Relaxed surfaces of Zr3Ir3SiB2 (P-62m)

Miller indices refer to the conventional cell with roughly a = 6.2 Å, c = 3.7 Å. A slab's termination, or an adsorbate's site, needn't be the most stable one. Unless it was free, the lattice is the bulk crystal's, which may come from another functional.

A (11-21) slab (10 B, 15 Ir, 5 Si and 15 Zr atoms), relaxed in r2SCAN with the first 15 atoms held:
45
Lattice="7.3549 0 0 -0.8721 7.303 0 0 0 25.855" pbc="T T F"
Si 3.741 4.214 11.118
Ir 5.372 6.051 11.1
B 2.805 0.398 12.324
B 0.063 2.833 12.324
Zr 5.296 1.266 12.487
Zr 0.629 5.409 12.487
Ir 5.372 3.948 12.937
Ir 3.284 5.802 12.937
Zr 2.554 2.877 13.206
Ir 0.759 0.855 13.512
Si 5.611 6.321 13.531
B 4.676 2.505 14.737
B 1.933 4.94 14.737
Zr 3.371 0.213 14.899
Zr -0.188 3.373 14.899
Zr 4.454 1.263 7.828
Zr 0.726 4.572 7.828
B 5.611 3.638 7.859
B 2.947 6.003 7.859
Ir 6.983 1.783 8.287
Si 1.961 2.209 8.268
Zr 5.462 6.153 8.332
Ir 0.943 7.145 8.287
Ir 3.576 4.028 8.54
B 5.604 0.735 9.991
B 0.065 5.651 9.991
Zr 6.099 3.363 10.212
Zr 2.616 6.455 10.212
Ir 3.476 1.839 10.389
Ir 1.414 3.669 10.389
Zr 0.744 0.839 10.765
Ir 6.026 0.595 15.375
Ir -0.124 6.054 15.375
Zr 4.42 4.98 15.566
Ir 2.656 2.992 15.897
Si 0.974 1.097 16.052
B 6.537 4.542 17.171
B 3.735 7.03 17.171
Zr 5.106 2.307 17.285
Zr 1.685 5.343 17.285
Ir 2.688 0.77 17.627
Ir 0.446 2.761 17.627
Zr 6.096 6.868 17.983
Ir 4.309 4.855 18.116
Si 2.66 2.997 18.542

A (20-21) slab (20 B, 30 Ir, 10 Si and 30 Zr atoms), relaxed in r2SCAN with the first 28 atoms held:
90
Lattice="6.3513 0 0 0 18.4691 0 0 0 26.0456" pbc="T T F"
Zr 1.802 1.12 11.111
Zr 4.977 10.355 11.111
B 3.176 3.377 11.182
B 0 12.611 11.182
Ir 4.739 7.448 11.918
Ir 1.564 16.682 11.918
B 0 2.285 12.655
Zr 4.977 4.541 12.725
B 3.176 11.519 12.655
Zr 1.802 13.775 12.725
Ir 3.982 2.024 13.006
Ir 0.806 6.616 13.04
Si 0 8.937 13.023
Zr 2.748 8.937 13.023
Ir 0.806 11.259 13.006
Ir 3.982 15.851 13.04
Si 3.176 18.172 13.023
Zr 5.924 18.172 13.023
Zr 1.802 4.1 13.32
Zr 4.977 13.334 13.32
B 3.176 6.356 13.391
B 0 15.59 13.391
Ir 1.564 1.193 14.127
Ir 4.739 10.427 14.127
B 0 5.264 14.864
Zr 4.977 7.52 14.934
B 3.176 14.498 14.864
Zr 1.802 16.754 14.934
Ir 4.602 1.36 7.781
Si 6.207 3.191 8.291
Zr 5.153 17.231 8.334
Zr 1.931 8.066 8.358
Si 3.147 12.397 8.377
B 3.047 5.759 8.521
B 6.287 14.928 8.522
Ir 0.786 0.786 8.741
Zr 2.694 3.095 8.668
Ir 0.965 5.415 8.658
Zr 5.902 12.281 8.68
Ir 4.179 14.627 8.68
Ir 3.896 10.069 8.766
Zr 4.91 7.468 8.925
Zr 1.776 16.682 8.926
B 3.136 0.474 9.031
B 6.237 9.632 9.092
Ir 1.532 13.697 9.6
Ir 4.689 4.54 9.653
Zr 5.005 1.613 10.479
B 3.138 8.537 10.505
Zr 1.817 10.85 10.452
B 0.002 17.751 10.485
Ir 0.787 3.567 10.744
Ir 3.976 17.48 10.75
Si 6.315 5.94 10.771
Ir 0.802 8.269 10.776
Ir 3.991 12.8 10.769
Si 3.13 15.139 10.781
Zr 2.701 5.989 10.918
Zr 5.892 15.216 10.914
Zr 5.877 2.651 15.128
Zr 2.716 11.893 15.132
Ir 3.978 0.371 15.269
Si 3.14 2.7 15.275
Ir 3.962 5.073 15.301
Ir 0.8 9.63 15.296
Si 6.306 11.971 15.265
Ir 0.815 14.31 15.277
B 6.314 0.103 15.541
Zr 1.829 7.027 15.567
B 3.177 9.358 15.56
Zr 4.992 16.26 15.594
Ir 1.514 4.1 16.392
Ir 4.708 13.413 16.445
B 6.311 8.166 17.015
B 3.061 17.478 16.953
Zr 1.734 1.173 17.121
Zr 4.952 10.428 17.12
Ir 3.962 7.854 17.304
Ir 0.72 17.041 17.279
Ir 4.14 3.226 17.388
Zr 5.87 5.546 17.378
Ir 1.003 12.483 17.366
Zr 2.726 14.829 17.365
B 6.223 2.881 17.525
B 3.111 12.181 17.524
Zr 5.107 0.574 17.688
Zr 1.977 9.879 17.712
Si 6.322 14.712 17.669
Si 3.031 5.449 17.754
Ir 1.426 7.28 18.265

A (30-31) slab (14 B, 21 Ir, 7 Si and 21 Zr atoms), relaxed in r2SCAN with the first 23 atoms held:
63
Lattice="6.3513 0 0 3.1757 12.4119 0 0 0 26.0756" pbc="T T F"
Ir 7.157 4.369 11.217
Zr 4.977 2.27 11.277
B 6.351 0.037 11.609
B 3.176 4.175 11.609
Ir 4.739 8.312 11.609
Zr 1.802 1.942 11.941
Ir 7.157 12.255 12.001
Zr 2.748 9.974 12.431
Si 6.351 9.974 12.431
Zr 4.977 5.595 12.921
Ir 7.157 7.693 12.86
B 6.351 3.362 13.253
B 3.176 7.499 13.253
Ir 4.739 11.637 13.253
Ir 3.982 3.168 13.645
Zr 1.802 5.267 13.585
Si 3.176 0.887 14.074
Zr 5.924 0.887 14.074
Ir 7.157 11.018 14.504
Zr 4.977 8.92 14.564
Ir 1.564 2.55 14.896
B 6.351 6.687 14.896
B 3.176 10.824 14.896
Si 6.255 0.045 7.351
Zr 5.935 12.405 7.692
Zr 8.314 8.279 8.015
Ir 3.942 10.286 8.103
Ir 4.748 1.521 8.481
B 6.234 9.977 8.507
B 3.048 6.02 8.568
Zr 4.915 7.765 8.677
Si 6.189 3.474 8.83
Ir 7.331 5.7 8.782
Zr 2.719 3.359 9.17
Ir 0.975 1.104 9.415
Zr 8.183 11.371 9.617
Ir 4.684 5.026 9.917
B 3.241 0.892 10.011
B 3.175 9.124 10.032
Ir 7.158 8.912 10.349
Zr 4.975 11.105 10.401
Si 6.302 6.629 10.742
Zr 2.706 6.693 10.884
Ir 3.962 6.58 15.329
Zr 8.191 8.543 15.269
Zr 5.892 4.191 15.618
Si 3.155 4.223 15.742
Ir 4.001 1.916 16.179
Zr 4.977 12.083 16.186
B 6.377 1.752 16.511
B 6.333 9.891 16.456
Ir 1.532 5.9 16.564
Ir 3.931 9.637 16.846
Zr 8.279 11.772 16.955
Zr 5.87 7.462 17.303
Ir 4.103 5.221 17.713
Si 3.028 7.441 17.752
B 3.032 1.217 17.895
Zr 1.732 3.428 17.909
Ir 7.774 9.325 17.893
B 6.191 4.901 17.966
Ir 0.992 0.945 18.308
Zr 5.116 2.794 18.491

A (21-31) slab (12 B, 18 Ir, 6 Si and 18 Zr atoms), relaxed in r2SCAN with the first 22 atoms held:
54
Lattice="7.3549 0 0 0.9982 9.7142 0 0 0 25.6505" pbc="T T F"
Ir 5.372 5.474 10.897
Si 5.611 7.92 10.883
Zr 5.296 2.764 11.127
B 2.805 1.884 11.185
Zr 2.554 4.503 11.423
Zr 2.499 9.417 11.912
Ir 4.156 0.195 12.25
Ir 0.759 2.621 12.222
B 1.933 6.881 12.394
Si 6.483 0.845 12.696
Ir 7.242 8.114 12.71
Zr 7.167 5.404 12.94
B 4.676 4.523 12.999
Zr 4.424 7.143 13.237
Zr 3.371 2.343 13.725
Ir 2.629 5.261 14.036
Ir 6.026 2.835 14.063
B 3.804 9.521 14.208
Ir 0.759 1.04 14.524
Si 0.998 3.485 14.51
B 6.546 7.163 14.812
Zr 1.682 8.044 14.754
Zr 2.531 7.405 7.77
B 7.498 6.535 7.869
Zr 7.244 8.963 7.893
Zr 6.29 4.213 8.402
Ir 5.464 7.05 8.588
Ir 1.465 4.821 8.745
Si 3.813 5.239 8.714
B 5.606 1.681 8.92
Ir 3.561 2.912 9.187
Zr 3.46 0.237 9.348
Zr 0.803 2.001 9.542
B 1.882 9.017 9.455
Zr 7.967 6.811 10.255
Ir 6.272 0.029 10.417
Ir 3.274 7.231 10.393
B 7.425 4.228 10.629
Zr 5.285 0.037 14.977
Zr 4.911 4.993 15.487
Ir 4.527 7.919 15.812
Ir 7.779 5.41 15.916
B 4.617 2.417 15.957
Ir 2.64 3.614 16.256
Zr 2.623 0.919 16.529
B 0.123 0.083 16.56
Zr 6.922 2.622 16.82
Si 2.448 5.995 17.02
Zr 7.128 7.753 17.291
B 6.353 5.372 17.4
Ir 5.223 0.637 17.474
Ir 2.425 8.324 17.523
Ir 4.677 6.309 17.946
Si 4.654 8.671 18.375
